Relaxed point defects in Hg3S4K2 (Pbcn)

Each is one defect in a periodic cell, named by the atoms that it adds and removes. Nearby atoms may have rearranged, and its site needn't be the most stable one. Unless it was free, the lattice is the bulk crystal's, which may come from another functional.

S in place of one K atom (Hg24K15S33, charge -1), relaxed in r2SCAN+rVV10:
72
Lattice="10.431 -6.6289 0 10.431 6.6289 0 0 0 13.5835" pbc="T T T"
K 9.172 -1.775 0.016
K 14.378 -1.504 0.028
K 16.886 1.519 0.012
K 6.447 1.579 0.044
K 9.205 4.955 0.122
S 1.378 -0.87 1.718
S 14.274 2.38 1.688
S 9.039 -4.421 1.837
S 6.593 -1.133 1.816
S 11.764 -0.893 1.756
S 9.097 2.207 1.804
S 3.872 2.417 1.787
S 17.014 -1.11 1.879
Hg 12.024 -2.741 3.245
Hg 12.073 3.948 3.25
Hg 5.152 -2.721 3.304
Hg 13.985 0.599 3.251
Hg 10.431 -6.046 3.356
Hg 15.626 -2.725 3.419
Hg 10.393 0.601 3.391
Hg 3.594 0.669 3.413
Hg 8.765 -2.736 3.507
Hg 6.861 0.572 3.454
Hg 17.282 0.573 3.536
Hg 8.778 3.867 3.515
S 11.844 -4.474 4.866
S 3.791 -1.202 4.86
S 14.247 -1.109 4.897
S 11.811 2.217 4.876
S 6.755 2.463 4.891
S 9.1 -0.923 5.035
S 16.986 2.45 4.971
S 9.051 5.745 4.997
K 14.392 1.53 6.712
K 11.688 4.961 6.725
K 9.125 -4.87 6.755
K 11.768 -1.915 6.8
K 6.389 -1.634 6.791
K 9.228 1.728 6.807
K 16.794 -1.777 6.882
S 5.053 1.009 7.582
S 11.663 -5.696 8.54
S 11.789 0.854 8.525
S 17.01 1.074 8.62
S 14.179 4.052 8.552
S 14.282 -2.481 8.713
S 9.018 -2.191 8.655
S 9.047 4.44 8.701
S 6.662 1.335 8.831
Hg 3.632 -0.24 9.41
Hg 12.176 2.763 9.975
Hg 12.076 -3.883 10.053
Hg 14.046 -0.565 10.095
Hg 15.67 2.724 10.147
Hg 10.488 -0.61 10.153
Hg 8.798 -3.89 10.308
Hg 17.373 -0.572 10.305
Hg 10.525 6.076 10.25
Hg 6.858 -0.538 10.393
Hg 8.965 2.785 10.397
Hg 5.094 2.904 10.607
S 3.842 0.976 11.586
S 11.784 -2.212 11.746
S 14.251 1.158 11.719
S 11.66 4.337 11.726
S 9.064 -5.705 11.835
S 6.574 -2.46 11.799
S 9.022 0.853 11.783
S 17.078 -2.289 11.954
K 3.905 -1.627 13.401
K 11.73 -4.894 13.532
K 11.651 1.708 13.513

S in place of one K atom (Hg24K15S33, charge -3), relaxed in r2SCAN+rVV10:
72
Lattice="10.431 -6.6289 0 10.431 6.6289 0 0 0 13.5835" pbc="T T T"
K 16.9 1.534 0.046
K 11.703 1.776 0.018
K 9.212 -1.739 0.058
K 14.372 -1.575 0.056
S 11.661 5.635 1.573
S 6.557 -1.098 1.721
S 14.301 2.354 1.69
S 9.044 -4.377 1.775
S 11.818 -0.879 1.779
S 9.05 2.145 1.768
S 17.001 -1.105 1.878
S 3.79 2.171 2.225
Hg 12.08 -2.844 3.136
Hg 10.43 -6.143 3.184
Hg 5.186 -2.649 3.217
Hg 6.811 0.615 3.332
Hg 13.976 0.6 3.286
Hg 12.133 3.981 3.256
Hg 15.643 -2.716 3.407
Hg 10.347 0.552 3.404
Hg 8.805 -2.78 3.539
Hg 8.844 3.841 3.47
Hg 17.291 0.573 3.561
Hg 3.557 1.038 4.608
S 11.456 -4.445 4.834
S 3.626 -1.518 4.822
S 11.757 2.181 4.84
S 6.896 2.446 4.838
S 6.57 -4.116 4.927
S 19.457 -0.891 4.949
S 14.295 -1.089 4.952
S 9.082 -0.95 5.059
K 6.214 -1.107 6.692
K 14.4 1.691 6.682
K 8.938 -4.862 6.792
K 11.791 -2.01 6.818
K 9.297 1.703 6.835
K 11.615 4.97 6.766
K 16.727 -1.976 6.946
S 4.377 1.624 6.885
S 11.397 -5.618 8.552
S 11.828 0.85 8.566
S 14.211 4.172 8.59
S 9.021 -2.183 8.715
Hg 3.69 0.111 8.733
S 16.942 1.068 8.685
S 9.023 4.421 8.744
S 14.219 -2.394 8.779
S 6.97 1.157 8.925
Hg 12.189 2.79 9.981
Hg 12.211 -3.948 10.142
Hg 10.506 -0.616 10.238
Hg 14.066 -0.519 10.206
Hg 5.299 2.701 10.235
Hg 15.652 2.815 10.175
Hg 8.867 -3.933 10.324
Hg 17.371 -0.601 10.346
Hg 10.597 6.03 10.268
Hg 8.916 2.664 10.367
Hg 6.917 -0.639 10.455
S 3.765 0.934 11.301
S 11.789 -2.255 11.828
S 14.28 1.211 11.811
S 11.694 4.348 11.753
S 6.574 -2.475 11.914
S 16.953 -2.393 11.901
S 9.195 0.871 11.942
S 19.463 0.879 11.863
K 3.882 -1.565 13.369
K 11.776 -4.973 13.518
K 6.343 1.538 13.515
K 9.091 4.807 13.575

S in place of one K atom (Hg24K15S33, charge -2, atomic moments summing to 0.7 μB), loosely relaxed in r2SCAN+rVV10:
72
Lattice="10.431 -6.6289 0 10.431 6.6289 0 0 0 13.5835" pbc="T T T"
K 9.184 -1.755 0.03
K 14.389 -1.552 0.037
K 16.903 1.611 0.043
K 9.115 4.867 0.058
S 11.713 5.701 1.632
S 14.267 2.359 1.657
S 9.093 -4.391 1.828
S 6.588 -1.111 1.764
S 11.798 -0.933 1.771
S 9.048 2.147 1.782
S 17.007 -1.082 1.862
S 3.851 2.168 2.232
Hg 12.147 -2.848 3.182
Hg 5.184 -2.685 3.193
Hg 12.112 3.971 3.238
Hg 10.484 -6.1 3.281
Hg 13.986 0.604 3.255
Hg 15.678 -2.695 3.395
Hg 10.379 0.549 3.384
Hg 6.827 0.611 3.379
Hg 8.816 -2.751 3.535
Hg 17.309 0.585 3.543
Hg 8.842 3.839 3.491
Hg 3.612 0.914 4.547
S 11.78 2.184 4.828
S 11.691 -4.463 4.933
S 6.574 -4.13 4.931
S 3.675 -1.557 4.871
S 14.285 -1.084 4.92
S 6.863 2.457 4.879
S 9.054 5.744 4.956
S 9.096 -0.936 5.058
K 6.259 -1.361 6.729
K 14.395 1.647 6.67
K 8.997 -4.863 6.779
K 11.748 -1.873 6.789
K 9.293 1.736 6.802
K 11.627 4.935 6.766
K 16.747 -1.875 6.927
S 4.512 1.342 7.081
S 11.468 -5.657 8.561
S 11.799 0.871 8.56
S 14.164 4.083 8.601
S 14.199 -2.406 8.718
S 8.989 -2.174 8.682
S 16.951 1.069 8.663
S 6.767 1.275 8.709
S 9.026 4.444 8.713
Hg 3.631 -0.056 9.005
Hg 12.165 2.79 10.003
Hg 12.141 -3.908 10.1
Hg 14.053 -0.52 10.139
Hg 10.509 -0.62 10.189
Hg 15.668 2.778 10.186
Hg 8.813 -3.897 10.319
Hg 17.364 -0.578 10.345
Hg 6.861 -0.536 10.297
Hg 8.882 2.708 10.33
Hg 5.205 2.791 10.329
Hg 10.546 6.044 10.295
S 3.778 0.973 11.392
S 6.561 -2.376 11.806
S 11.776 -2.223 11.794
S 9.021 0.842 11.812
S 14.277 1.177 11.782
S 11.642 4.334 11.773
S 9.027 -5.707 11.862
S 17.008 -2.383 11.896
K 3.871 -1.576 13.376
K 11.787 -4.924 13.549
K 11.638 1.693 13.534
K 6.327 1.553 13.58

S in place of one Hg atom (Hg23K16S33, charge +4), loosely relaxed in r2SCAN+rVV10:
72
Lattice="10.431 -6.6289 0 10.431 6.6289 0 0 0 13.5835" pbc="T T T"
S 11.697 -0.971 1.748
S 9.141 2.19 1.816
S 3.813 2.356 1.791
S 17.053 -1.16 1.895
S 14.054 2.525 1.877
S 6.842 -1.329 2.012
S 1.002 -0.636 2.048
S 9.317 -4.872 2.147
Hg 12.236 -2.844 3.175
Hg 13.697 0.548 3.256
Hg 3.864 0.553 3.295
S 10.435 -6.05 3.387
Hg 5.187 -2.76 3.402
Hg 15.65 -2.767 3.381
Hg 10.429 0.572 3.393
Hg 8.659 3.94 3.395
Hg 12.184 3.929 3.367
Hg 7.157 0.546 3.526
Hg 16.992 0.554 3.488
Hg 8.599 -2.839 3.619
S 11.547 -4.874 4.64
S 19.867 -0.624 4.725
S 14.011 -1.329 4.772
S 3.805 -1.155 4.896
S 6.808 2.53 4.897
S 9.171 -0.967 5.039
S 11.72 2.194 4.965
S 17.046 2.361 4.986
K 14.355 1.57 6.799
K 6.511 -1.584 6.915
K 11.648 -1.615 6.918
K 16.775 -1.629 6.942
K 4.058 1.492 6.893
K 9.19 1.683 6.92
K 11.729 4.774 6.941
K 9.129 -4.878 7.059
S 11.823 -5.707 8.516
S 3.884 -2.37 8.563
S 14.226 -2.414 8.561
S 11.809 1.028 8.616
S 16.955 1.126 8.63
S 9.028 4.577 8.605
S 9.064 -2.155 8.707
S 6.618 1.178 8.689
Hg 12.063 -3.832 9.981
Hg 13.982 -0.536 10.035
Hg 3.614 -0.537 10.065
Hg 10.435 -0.492 10.184
Hg 5.205 2.779 10.208
Hg 8.764 2.816 10.207
Hg 12.121 2.822 10.175
Hg 15.683 2.774 10.161
Hg 10.443 6.112 10.192
Hg 6.888 -0.536 10.337
Hg 17.265 -0.538 10.301
Hg 8.813 -3.828 10.389
S 11.792 -2.16 11.663
S 3.909 1.132 11.731
S 14.241 1.183 11.677
S 6.641 -2.418 11.811
S 16.971 -2.356 11.818
S 9.043 1.015 11.756
S 11.835 4.575 11.788
S 9.041 -5.702 11.854
K 11.737 -4.887 13.311
K 4.094 -1.623 13.428
K 11.666 1.676 13.444
K 9.133 4.781 13.435
K 9.213 -1.626 13.46
K 14.343 -1.585 13.453
K 16.799 1.481 13.473
K 6.502 1.579 13.571

S in place of one Hg atom (Hg23K16S33, charge +2), loosely relaxed in r2SCAN+rVV10:
72
Lattice="10.431 -6.6289 0 10.431 6.6289 0 0 0 13.5835" pbc="T T T"
S 8.912 -4.391 1.734
S 1.45 -0.877 1.74
S 17.047 -1.148 1.85
S 6.463 -1.037 1.82
S 14.222 2.363 1.758
S 9.143 2.115 1.88
S 13.973 -4.064 2.045
S 11.677 -1.663 2.069
Hg 10.13 -6.158 3.023
Hg 12.145 3.87 3.223
Hg 5.248 -2.756 3.329
Hg 3.465 0.451 3.266
S 12.666 -2.843 3.355
Hg 14.05 0.642 3.394
Hg 8.797 -2.751 3.456
Hg 6.728 0.586 3.515
Hg 17.249 0.608 3.473
Hg 8.927 3.872 3.485
Hg 16 -2.538 3.664
Hg 10.211 0.684 3.694
S 11.612 -4.175 4.465
S 3.825 -1.179 4.938
S 11.887 2.162 4.888
S 9.149 5.752 4.943
S 6.591 -4.185 4.974
S 9.023 -0.998 5.052
S 14.502 -0.961 5.073
S 6.596 2.344 5.101
K 11.74 -1.683 6.728
K 3.966 1.518 6.802
K 11.671 4.825 6.804
K 9.132 -4.87 6.854
K 6.445 -1.578 6.877
K 14.466 1.656 6.867
K 16.972 -1.572 6.968
K 9.185 1.693 6.958
S 11.78 -5.684 8.51
S 14.282 -2.44 8.543
S 11.83 0.906 8.53
S 3.846 -2.342 8.591
S 9.066 -2.18 8.654
S 6.585 1.136 8.701
S 17.045 1.144 8.712
S 9.078 4.431 8.68
Hg 12.058 -3.852 10.029
Hg 14.002 -0.581 10.02
Hg 12.065 2.75 10.028
Hg 10.439 -0.559 10.149
Hg 3.55 -0.532 10.125
Hg 5.188 2.743 10.208
Hg 15.612 2.756 10.184
Hg 10.431 6.088 10.157
Hg 8.784 -3.884 10.307
Hg 6.847 -0.589 10.315
Hg 8.784 2.744 10.337
Hg 17.29 -0.558 10.366
S 11.806 -2.155 11.698
S 14.245 1.115 11.677
S 11.811 4.454 11.672
S 9.052 -5.735 11.806
S 6.578 -2.425 11.813
S 17.006 -2.418 11.839
S 9.097 0.899 11.823
S 3.812 1.172 11.781
K 11.603 -4.829 13.483
K 9.116 -1.76 13.526
K 3.956 -1.654 13.451
K 14.392 -1.546 13.511
K 16.824 1.52 13.518
K 6.515 1.561 13.531
K 11.698 1.743 13.479
K 9.218 4.837 13.526

S in place of one Hg atom (Hg23K16S33, charge +3, atomic moments summing to 0.7 μB), loosely relaxed in r2SCAN+rVV10:
72
Lattice="10.431 -6.6289 0 10.431 6.6289 0 0 0 13.5835" pbc="T T T"
K 6.489 1.563 0.012
S 11.738 -0.96 1.773
S 3.805 2.388 1.787
S 14.126 2.493 1.836
S 17.05 -1.143 1.899
S 9.092 2.214 1.867
S 11.505 5.89 1.895
S 6.783 -1.265 1.97
S 9.292 -4.752 2.068
Hg 12.152 -2.81 3.25
Hg 3.792 0.572 3.284
Hg 13.789 0.562 3.259
Hg 12.102 3.933 3.279
S 10.448 -6.033 3.393
Hg 15.649 -2.752 3.382
Hg 5.188 -2.747 3.4
Hg 10.429 0.58 3.392
Hg 8.692 -2.818 3.545
Hg 7.067 0.563 3.526
Hg 17.055 0.572 3.5
Hg 8.74 3.95 3.483
S 11.578 -4.719 4.747
S 14.079 -1.26 4.821
S 3.81 -1.137 4.89
S 11.773 2.215 4.913
S 6.738 2.502 4.939
S 9.361 5.923 4.855
S 9.127 -0.96 5.012
S 17.051 2.393 4.989
K 4.034 1.522 6.839
K 14.371 1.561 6.776
K 11.641 -1.68 6.879
K 6.488 -1.576 6.883
K 16.806 -1.59 6.88
K 9.199 1.695 6.887
K 11.732 4.799 6.885
K 9.127 -4.887 7.018
S 11.824 -5.717 8.53
S 3.87 -2.401 8.57
S 14.246 -2.419 8.555
S 11.809 0.983 8.597
S 16.964 1.117 8.648
S 9.031 4.542 8.623
S 9.052 -2.164 8.705
S 6.615 1.157 8.682
Hg 12.071 -3.853 10.003
Hg 13.994 -0.547 10.033
Hg 3.608 -0.558 10.06
Hg 12.107 2.788 10.143
Hg 10.435 -0.516 10.186
Hg 5.205 2.761 10.192
Hg 8.77 2.787 10.232
Hg 15.675 2.757 10.177
Hg 10.441 6.097 10.19
Hg 17.268 -0.556 10.31
Hg 6.873 -0.549 10.334
Hg 8.802 -3.848 10.372
S 11.804 -2.17 11.67
S 3.901 1.123 11.715
S 14.242 1.16 11.684
S 9.037 -5.715 11.841
S 6.621 -2.42 11.816
S 16.986 -2.391 11.809
S 9.05 0.978 11.774
S 11.832 4.538 11.759
K 11.737 -4.905 13.348
K 9.221 -1.676 13.498
K 4.056 -1.582 13.49
K 14.369 -1.578 13.487
K 16.821 1.513 13.528
K 11.66 1.695 13.482
K 9.128 4.796 13.478

S in place of one Hg atom (Hg23K16S33, charge +1, atomic moments summing to 0.7 μB), relaxed in r2SCAN+rVV10:
72
Lattice="10.431 -6.6289 0 10.431 6.6289 0 0 0 13.5835" pbc="T T T"
K 14.418 -1.592 0.011
K 11.722 -4.78 0.054
S 4.135 2.318 1.663
S 11.828 5.737 1.738
S 8.904 -4.38 1.809
S 14.243 2.397 1.767
S 6.588 -1.122 1.896
S 17.122 -1.11 1.894
S 9.121 2.156 1.926
S 11.377 -1.349 2.143
Hg 10.179 -6.135 3.068
S 12.407 -2.708 3.233
Hg 3.65 0.567 3.186
Hg 14.073 0.634 3.35
Hg 12.092 3.922 3.285
Hg 5.2 -2.716 3.4
Hg 15.712 -2.742 3.362
Hg 8.72 -2.702 3.509
Hg 6.861 0.596 3.532
Hg 17.255 0.605 3.541
Hg 8.798 3.91 3.545
Hg 10.297 0.68 3.678
S 11.501 -3.991 4.492
S 3.754 -1.074 4.896
S 14.441 -1.069 4.949
S 11.902 2.196 4.936
S 6.654 2.446 5.034
S 16.94 2.428 5.05
S 9.182 5.798 5
S 8.991 -0.94 5.121
K 11.726 -1.656 6.722
K 3.973 1.61 6.722
K 9.128 -4.832 6.822
K 6.396 -1.559 6.848
K 11.674 4.84 6.825
K 16.974 -1.558 6.859
K 14.438 1.524 6.88
K 9.178 1.722 6.916
S 11.774 -5.686 8.499
S 14.303 -2.418 8.538
S 3.84 -2.43 8.561
S 11.803 0.889 8.554
S 9.037 -2.201 8.674
S 6.585 1.12 8.679
S 17.061 1.117 8.726
S 9.057 4.432 8.703
Hg 3.562 -0.581 10.047
Hg 12.075 -3.904 10.071
Hg 14.002 -0.609 10.063
Hg 12.054 2.722 10.055
Hg 10.444 -0.609 10.155
Hg 5.202 2.73 10.193
Hg 15.598 2.706 10.198
Hg 10.444 6.079 10.181
Hg 8.793 -3.916 10.314
Hg 6.835 -0.606 10.297
Hg 8.795 2.72 10.344
Hg 17.3 -0.602 10.353
S 11.838 -2.181 11.716
S 3.798 1.125 11.69
S 14.238 1.084 11.719
S 11.822 4.433 11.689
S 9.122 -5.719 11.849
S 6.53 -2.431 11.804
S 9.123 0.863 11.813
S 6.582 4.182 11.841
K 9.098 -1.844 13.483
K 3.974 -1.565 13.519
K 6.57 1.462 13.51
K 16.85 1.506 13.552
K 11.682 1.726 13.553
K 9.215 4.84 13.568

K in place of one S atom (Hg24K17S31, charge +1), relaxed in r2SCAN+rVV10:
72
Lattice="10.431 -6.6289 0 10.431 6.6289 0 0 0 13.5835" pbc="T T T"
K 11.701 -4.773 0.005
K 9.266 -1.573 0.024
K 11.696 1.802 0.039
S 4.01 2.407 1.628
S 8.953 -4.242 1.668
S 11.859 -0.901 1.77
S 14.253 2.502 1.765
S 6.581 -1.048 1.89
S 1.283 -0.806 1.851
S 9.02 2.241 1.904
S 17.085 -1.066 1.952
Hg 20.062 0.37 2.828
Hg 13.737 0.494 3.079
Hg 3.91 0.568 3.115
Hg 5.209 -2.725 3.337
Hg 10.45 0.529 3.28
Hg 11.972 3.934 3.293
Hg 15.436 -2.728 3.389
Hg 8.804 -2.707 3.49
Hg 7.016 0.633 3.552
Hg 16.936 0.623 3.618
Hg 8.635 3.914 3.588
Hg 12.002 -3.071 3.689
S 3.906 -0.984 4.924
S 14.451 -0.968 4.91
S 11.795 2.171 4.876
S 6.59 -4.093 5.029
S 9.071 -0.877 5.008
S 19.572 -0.802 5.024
S 6.604 2.505 5.015
K 1.378 0.697 5.209
K 11.757 -1.55 6.722
K 14.435 1.641 6.709
K 6.534 -1.483 6.824
K 16.914 -1.533 6.832
K 9.156 1.741 6.787
K 4.258 1.56 6.948
K 8.944 -4.846 6.994
K 11.696 4.441 7.038
S 11.772 -5.721 8.357
S 4.002 -2.358 8.53
S 14.312 -2.417 8.537
S 11.801 1.001 8.529
S 9.071 -2.166 8.691
S 16.929 1.101 8.713
S 8.996 4.498 8.652
S 6.72 1.178 8.785
Hg 12.073 -3.902 9.906
Hg 14.024 -0.573 10.032
Hg 3.619 -0.586 10.064
Hg 10.43 6.088 10.129
Hg 10.481 -0.532 10.171
Hg 12.114 2.718 10.156
Hg 15.667 2.774 10.236
Hg 5.206 2.778 10.262
Hg 8.805 2.764 10.273
Hg 8.834 -3.83 10.395
Hg 6.907 -0.586 10.367
Hg 17.285 -0.573 10.362
S 11.828 -2.234 11.6
S 3.78 1.148 11.672
S 14.195 1.152 11.674
S 11.87 4.536 11.662
S 9.113 -5.735 11.809
S 9.183 0.979 11.811
S 6.625 -2.41 11.874
S 16.997 -2.39 11.877
K 14.369 -1.539 13.534
K 6.538 1.526 13.527
K 9.217 4.79 13.515
K 3.953 -1.526 13.555
K 16.825 1.522 13.577

K in place of one S atom (Hg24K17S31, charge +3), loosely relaxed in r2SCAN+rVV10:
72
Lattice="10.431 -6.6289 0 10.431 6.6289 0 0 0 13.5835" pbc="T T T"
S 9.164 -4.313 1.747
S 16.99 -1.036 1.705
S 14.198 2.363 1.679
S 11.793 5.724 1.742
K 11.545 -2.184 1.787
S 9.117 2.207 1.839
S 14.155 -3.993 1.89
S 6.608 -1.123 1.867
Hg 3.506 0.575 3.134
Hg 16.347 -2.818 3.196
Hg 10.556 -5.871 3.261
Hg 5.17 -2.778 3.299
Hg 14.138 0.638 3.271
Hg 12.177 3.919 3.272
Hg 9.066 4.017 3.397
Hg 8.66 -2.764 3.516
Hg 17.418 0.54 3.484
Hg 6.676 0.514 3.565
Hg 10.019 0.845 3.707
Hg 13.352 -3.027 4.393
S 3.828 -1.143 4.772
S 6.608 -4.19 4.903
S 19.469 -0.769 4.87
S 11.834 2.191 4.888
S 14.421 -0.959 4.986
S 11.742 -4.607 5.141
S 9.198 -1.002 5.064
S 6.411 2.338 5.066
K 11.63 5.082 6.694
K 14.336 1.683 6.817
K 9.102 -4.862 6.909
K 16.931 -1.66 6.947
K 6.462 -1.622 6.854
K 11.593 -1.818 6.988
K 3.912 1.255 6.986
K 9.233 1.725 6.96
S 3.744 -2.292 8.502
S 14.196 -2.475 8.58
S 11.811 0.865 8.624
S 16.938 1.14 8.61
S 6.637 1.15 8.605
S 9.134 4.428 8.619
S 11.702 -5.526 8.718
S 9.008 -2.114 8.781
Hg 14.007 -0.54 9.972
Hg 12.044 2.823 9.988
Hg 3.489 -0.529 10.111
Hg 5.269 2.725 10.113
Hg 15.534 2.763 10.074
Hg 10.348 6.112 10.133
Hg 8.743 -3.893 10.319
Hg 12.119 -3.757 10.293
Hg 6.808 -0.556 10.255
Hg 10.455 -0.539 10.311
Hg 17.249 -0.526 10.296
Hg 8.804 2.762 10.309
S 6.343 -2.37 11.732
S 14.284 1.109 11.667
S 3.857 1.209 11.716
S 6.697 4.17 11.705
S 11.813 4.532 11.651
S 19.327 0.885 11.8
S 9.022 0.944 11.857
S 11.703 -2.12 12.036
K 14.596 -1.676 13.233
K 11.618 -5.218 13.297
K 8.817 -1.81 13.306
K 11.678 1.857 13.363
K 3.923 -1.548 13.515
K 9.192 4.879 13.496
K 6.417 1.575 13.58
K 16.837 1.668 13.565

K in place of one S atom (Hg24K17S31, charge -1), relaxed in r2SCAN+rVV10:
72
Lattice="10.431 -6.6289 0 10.431 6.6289 0 0 0 13.5835" pbc="T T T"
K 16.907 1.494 0.019
K 9.159 4.972 0.045
K 11.605 -4.901 0.112
K 9.18 -1.731 0.108
K 6.372 1.645 0.1
S 11.797 -0.607 1.493
S 11.899 5.537 1.591
S 14.36 2.328 1.694
S 14.183 -4.203 1.831
S 16.952 -1.141 1.832
S 8.911 2.292 1.808
S 8.951 -4.49 1.923
S 6.511 -1.04 1.85
Hg 3.312 0.389 3.081
Hg 13.827 0.401 3.081
Hg 10.313 0.545 3.148
Hg 12.027 3.803 3.194
Hg 5.247 -2.871 3.308
Hg 15.611 -2.674 3.35
Hg 11.699 -2.686 3.436
Hg 8.669 -2.698 3.491
Hg 17.589 0.537 3.493
Hg 8.742 3.934 3.482
Hg 6.537 0.583 3.604
Hg 10.985 -5.753 4.086
S 3.839 -1.26 4.822
S 8.818 -0.701 4.875
S 11.686 2.129 4.863
S 14.334 -1.002 4.973
S 17.059 2.397 5.009
S 6.099 2.323 5.189
S 8.825 5.567 5.157
K 13.388 -3.899 5.743
K 11.482 -1.115 6.424
K 14.383 1.729 6.585
K 8.995 1.994 6.596
K 11.604 4.841 6.62
K 9.121 -4.99 6.807
K 6.664 -1.774 6.841
K 16.765 -1.59 6.868
K 4.325 0.527 7.272
S 11.821 -5.7 8.371
S 14.22 -2.513 8.525
S 3.925 -2.348 8.557
S 9.206 -2.2 8.614
S 11.776 0.951 8.563
S 16.992 1.11 8.625
S 9.025 4.428 8.668
S 6.826 1.152 8.807
Hg 12.054 -3.917 9.962
Hg 13.972 -0.61 9.973
Hg 12.042 2.77 10.045
Hg 10.415 6.101 10.028
Hg 5.197 2.707 10.198
Hg 15.638 2.69 10.172
Hg 8.843 -3.875 10.274
Hg 3.549 -0.689 10.255
Hg 10.478 -0.56 10.26
Hg 17.266 -0.574 10.295
Hg 6.951 -0.598 10.401
Hg 8.817 2.744 10.351
S 14.221 1.099 11.631
S 11.861 4.554 11.596
S 9.089 -5.751 11.73
S 11.792 -2.287 11.681
S 6.652 -2.502 11.79
S 16.984 -2.405 11.798
S 3.824 1.13 11.753
S 9.125 0.922 11.878
K 4.056 -1.686 13.545
K 14.327 -1.572 13.543
K 11.668 2.059 13.576

K in place of one S atom (Hg24K17S31, charge -3), relaxed in r2SCAN+rVV10:
72
Lattice="10.431 -6.6289 0 10.431 6.6289 0 0 0 13.5835" pbc="T T T"
K 11.593 -4.847 0.123
K 9.167 -1.746 0.072
K 9.27 5.089 0.152
S 11.824 -0.668 1.461
S 8.927 2.298 1.747
S 14.384 2.351 1.692
S 11.948 5.59 1.666
S 3.782 2.404 1.804
S 8.922 -4.517 1.922
S 6.472 -1.053 1.853
S 16.96 -1.136 1.882
Hg 13.883 0.386 3.007
Hg 3.35 0.4 3.099
Hg 10.332 0.548 3.064
Hg 11.993 3.815 3.208
Hg 5.201 -2.848 3.374
Hg 11.721 -2.728 3.427
Hg 15.536 -2.686 3.351
Hg 8.66 3.91 3.447
Hg 8.67 -2.708 3.454
Hg 17.478 0.522 3.576
Hg 6.514 0.579 3.604
Hg 10.924 -5.791 4.15
S 8.78 -0.675 4.774
S 11.708 2.115 4.831
S 3.872 -1.176 4.91
S 14.31 -1.002 4.912
S 17.037 2.402 5.058
S 6.07 2.324 5.18
S 8.719 5.448 5.211
K 13.296 -3.97 5.824
K 11.374 -0.955 6.324
K 9.019 2.159 6.518
K 14.354 1.638 6.675
K 11.641 4.837 6.68
K 9.072 -5.175 6.937
K 6.75 -1.796 6.884
K 16.651 -1.748 7.043
K 4.494 0.623 7.465
S 13.654 -1.953 8.087
S 1.47 0.896 8.409
S 9.355 -2.329 8.516
S 11.577 1.157 8.467
S 3.96 -2.314 8.602
S 7.263 0.853 8.61
S 16.903 1.028 8.661
S 9.04 4.488 8.715
Hg 12.556 -3.791 9.824
Hg 13.884 -0.427 9.863
Hg 5.126 2.779 10.015
Hg 11.763 2.873 10.044
Hg 10.463 6.143 10.079
Hg 10.506 -0.529 10.152
Hg 15.661 2.711 10.194
Hg 9.206 -3.875 10.29
Hg 7.084 -0.735 10.327
Hg 3.593 -0.695 10.358
Hg 17.255 -0.578 10.387
Hg 8.482 2.758 10.386
S 11.713 -2.32 11.619
S 14.252 1.072 11.667
S 11.781 4.522 11.705
S 9.159 -5.694 11.793
S 6.646 -2.521 11.831
S 9.159 0.885 11.854
S 17.256 -2.285 12.02
S 3.675 0.918 12.055
K 14.344 -1.71 13.374
K 6.384 1.57 13.539
K 11.696 1.963 13.511
K 4.034 -1.766 13.552
K 16.92 1.429 13.566

K in place of one S atom (Hg24K17S31, charge +2, atomic moments summing to 0.6 μB), relaxed in r2SCAN+rVV10:
72
Lattice="10.431 -6.6289 0 10.431 6.6289 0 0 0 13.5835" pbc="T T T"
K 11.691 1.868 0.016
S 8.965 -4.274 1.687
S 11.788 -0.839 1.719
S 14.288 -4.15 1.775
S 1.319 -0.831 1.829
S 14.278 2.471 1.791
S 6.533 -1.042 1.918
S 17.08 -1.036 1.894
S 8.987 2.245 1.938
Hg 20.109 0.314 2.794
Hg 3.893 0.543 3.142
Hg 13.814 0.546 3.18
Hg 10.413 0.559 3.326
Hg 12.043 3.934 3.3
Hg 12.25 -2.775 3.355
Hg 5.209 -2.722 3.388
Hg 15.791 -2.719 3.367
Hg 8.864 -2.733 3.491
Hg 17.007 0.659 3.544
Hg 6.998 0.627 3.57
Hg 8.819 3.889 3.655
S 14.202 -1.193 4.826
S 3.843 -1.005 4.946
S 11.808 2.164 4.873
S 6.559 -4.152 5.047
S 9.112 -0.929 5.016
S 9.192 5.839 5.032
S 6.635 2.473 5.069
K 11.802 -5.695 5.15
K 14.383 1.566 6.734
K 11.685 -1.617 6.837
K 6.534 -1.52 6.842
K 16.864 -1.52 6.818
K 9.193 1.709 6.84
K 4.276 1.488 7.022
K 11.696 4.514 6.997
K 8.883 -4.904 7.081
S 11.757 -5.679 8.311
S 3.983 -2.365 8.525
S 14.299 -2.427 8.546
S 11.794 0.971 8.556
S 8.984 4.499 8.642
S 9.05 -2.152 8.729
S 16.851 1.071 8.721
S 6.75 1.181 8.796
Hg 12.085 -3.896 9.9
Hg 14.018 -0.565 10.026
Hg 3.632 -0.591 10.063
Hg 12.116 2.732 10.131
Hg 10.434 6.104 10.074
Hg 10.477 -0.514 10.236
Hg 5.235 2.782 10.248
Hg 15.655 2.781 10.236
Hg 8.814 2.777 10.281
Hg 8.841 -3.828 10.414
Hg 6.914 -0.578 10.38
Hg 17.272 -0.577 10.378
S 11.801 -2.255 11.617
S 11.868 4.565 11.621
S 3.784 1.156 11.654
S 14.17 1.158 11.674
S 9.091 -5.76 11.785
S 9.157 1.009 11.848
S 6.6 -2.406 11.872
S 16.987 -2.394 11.893
K 11.681 -4.849 13.505
K 3.946 -1.556 13.523
K 14.352 -1.534 13.501
K 16.823 1.531 13.507
K 9.229 4.758 13.472
K 9.205 -1.603 13.574
K 6.452 1.55 13.555
